Relaxed structures: Fm-3m ScS(100) on Fm-3m NdSb(100)

8 cells of ScS(100) on 5 of NdSb(100), with [010] along [01-3]; the film is strained by −3.0% and −3.0% in the plane and +0.9% along its normal. The learned potential PET-MAD placed the film on the substrate, for up to three pairs of terminations. DFT then relaxed up to 6 Å on each side of the interface, with the rest of the substrate held and the rest of the film rigid, and the same atoms of each slab alone.

The interface (20 Nd, 40 S, 20 Sb and 40 Sc atoms), relaxed in r2SCAN+rVV10:
120
Lattice="4.5158 9.0317 0 -9.0317 4.5158 0 0 0 38.4" pbc="T T F"
Sb -0.003 0.017 7.408
Sb -4.519 4.532 7.408
Sb -0.003 4.532 7.408
Sb -4.519 9.048 7.408
Sb -0.003 9.048 7.408
Nd -2.258 2.276 7.564
Nd -6.774 6.792 7.564
Nd -2.258 6.792 7.564
Nd 2.258 6.792 7.564
Nd -2.258 11.307 7.564
Nd 0 0.011 10.723
Sb -2.262 2.27 10.74
Nd -4.516 4.527 10.723
Nd 0 4.527 10.723
Sb -6.778 6.786 10.74
Sb -2.262 6.786 10.74
Sb 2.254 6.786 10.74
Nd -4.516 9.043 10.723
Nd 0 9.043 10.723
Sb -2.262 11.302 10.74
Sb 0.004 0.012 13.905
Nd -2.258 2.267 13.934
Sb -4.518 4.519 13.906
Sb 0.004 4.517 13.924
Nd -6.771 6.797 13.914
Nd -2.236 6.778 13.923
Nd 2.238 6.785 13.924
Sb -4.515 9.039 13.915
Sb -0.001 9.046 13.924
Nd -2.258 11.281 13.915
Nd -0.015 0.067 16.959
Nd -4.497 4.459 16.964
Nd -4.512 9.032 17.005
Nd 0.085 4.542 17.072
Nd -0.077 9.021 17.073
Sb -2.244 6.697 17.151
Sb -6.678 6.792 17.209
Sb 2.253 6.862 17.156
Sb -2.35 11.276 17.209
Sb -2.254 2.266 17.279
S 0.466 5.046 20.081
S -0.469 8.555 20.079
Sc -1.743 6.337 20.155
Sc 1.741 7.264 20.165
S -2.895 4.093 20.264
S -3.993 7.47 20.254
S 2.89 9.51 20.27
S -5.037 10.659 20.264
Sc -0.688 2.799 20.39
S -7.444 6.176 20.393
Sc -6.324 8.423 20.392
Sc -2.706 9.706 20.383
Sc 0.683 10.803 20.387
S -1.591 11.954 20.387
Sc -5.14 5.23 20.557
Sc -3.895 12.901 20.565
Sc 0.529 5.085 22.773
Sc -0.53 8.52 22.77
Sc -2.839 4.01 22.88
S -1.695 6.276 22.903
S 1.693 7.33 22.906
Sc -3.967 7.416 22.884
Sc 2.835 9.596 22.883
Sc -5.067 10.708 22.889
S -0.602 2.85 22.975
S -5.084 5.148 23.047
Sc -7.383 6.232 22.957
S -6.247 8.493 22.974
S -2.785 9.631 22.971
S 0.598 10.757 22.973
Sc -1.649 11.894 22.954
S -3.948 12.977 23.05
Sc -0.565 2.853 25.577
S -2.823 3.982 25.577
Sc -5.081 5.111 25.577
S 0.564 5.111 25.577
S -7.339 6.239 25.577
Sc -1.694 6.239 25.577
S -3.952 7.368 25.577
Sc 1.693 7.368 25.577
Sc -6.21 8.497 25.577
S -0.565 8.497 25.577
Sc -2.823 9.626 25.577
S 2.822 9.626 25.577
S -5.081 10.755 25.577
Sc 0.564 10.755 25.577
S -1.694 11.884 25.577
Sc -3.952 13.013 25.577
S -0.567 2.847 28.127
S -5.082 5.105 28.127
S -1.696 6.234 28.127
S 1.691 7.363 28.127
S -6.211 8.492 28.127
S -2.825 9.621 28.127
S 0.562 10.75 28.127
S -3.954 13.008 28.127
Sc -2.823 3.976 28.247
Sc 0.564 5.105 28.247
Sc -7.339 6.234 28.247
Sc -3.952 7.362 28.247
Sc -0.565 8.492 28.247
Sc 2.822 9.62 28.247
Sc -5.081 10.749 28.247
Sc -1.694 11.878 28.247
Sc -0.565 2.846 30.596
Sc -5.081 5.104 30.596
Sc -1.694 6.233 30.596
Sc 1.693 7.362 30.596
Sc -6.21 8.491 30.596
Sc -2.823 9.62 30.596
Sc 0.564 10.749 30.596
Sc -3.952 13.007 30.596
S -2.824 3.976 30.965
S 0.563 5.105 30.965
S -7.339 6.234 30.965
S -3.952 7.362 30.965
S -0.566 8.492 30.965
S 2.821 9.62 30.965
S -5.081 10.749 30.965
S -1.695 11.878 30.965

The strained slab of Fm-3m ScS(100) alone (40 S and 40 Sc atoms), relaxed in r2SCAN+rVV10:
80
Lattice="4.5158 9.0317 0 -9.0317 4.5158 0 0 0 24" pbc="T T F"
S -2.82 3.982 6.556
S 0.567 5.112 6.556
S -7.336 6.24 6.556
S -3.949 7.369 6.556
S -0.562 8.498 6.556
S 2.825 9.627 6.556
S -5.078 10.756 6.556
S -1.691 11.885 6.556
Sc -0.562 2.854 6.949
Sc -5.078 5.112 6.949
Sc -1.691 6.24 6.949
Sc 1.696 7.369 6.949
Sc -6.207 8.498 6.949
Sc -2.82 9.627 6.949
Sc 0.567 10.756 6.949
Sc -3.949 13.014 6.949
Sc -2.82 3.983 9.27
Sc 0.567 5.112 9.27
Sc -7.336 6.241 9.27
Sc -3.949 7.37 9.27
Sc -0.562 8.499 9.27
Sc 2.825 9.628 9.27
Sc -5.078 10.757 9.27
Sc -1.691 11.886 9.27
S -0.562 2.854 9.447
S -5.078 5.112 9.447
S -1.691 6.241 9.447
S 1.696 7.37 9.447
S -6.207 8.499 9.447
S -2.82 9.628 9.447
S 0.567 10.757 9.447
S -3.949 13.015 9.447
Sc -0.562 2.858 12.004
S -2.82 3.987 12.004
Sc -5.078 5.116 12.004
S 0.567 5.116 12.004
S -7.336 6.245 12.004
Sc -1.691 6.245 12.004
S -3.949 7.374 12.004
Sc 1.695 7.374 12.004
Sc -6.207 8.503 12.004
S -0.562 8.503 12.004
Sc -2.82 9.632 12.004
S 2.824 9.632 12.004
S -5.078 10.761 12.004
Sc 0.567 10.761 12.004
S -1.691 11.889 12.004
Sc -3.949 13.018 12.004
S -0.564 2.852 14.554
S -5.08 5.11 14.554
S -1.693 6.239 14.554
S 1.694 7.368 14.554
S -6.209 8.497 14.554
S -2.822 9.626 14.554
S 0.565 10.755 14.554
S -3.951 13.013 14.554
Sc -2.82 3.981 14.674
Sc 0.567 5.11 14.674
Sc -7.336 6.239 14.674
Sc -3.949 7.368 14.674
Sc -0.562 8.497 14.674
Sc 2.825 9.626 14.674
Sc -5.078 10.755 14.674
Sc -1.691 11.884 14.674
Sc -0.562 2.852 17.023
Sc -5.078 5.11 17.023
Sc -1.691 6.239 17.023
Sc 1.696 7.368 17.023
Sc -6.207 8.496 17.023
Sc -2.82 9.626 17.023
Sc 0.567 10.754 17.023
Sc -3.949 13.012 17.023
S -2.821 3.981 17.393
S 0.566 5.11 17.393
S -7.337 6.239 17.393
S -3.95 7.368 17.393
S -0.563 8.497 17.393
S 2.824 9.626 17.393
S -5.079 10.755 17.393
S -1.692 11.883 17.393
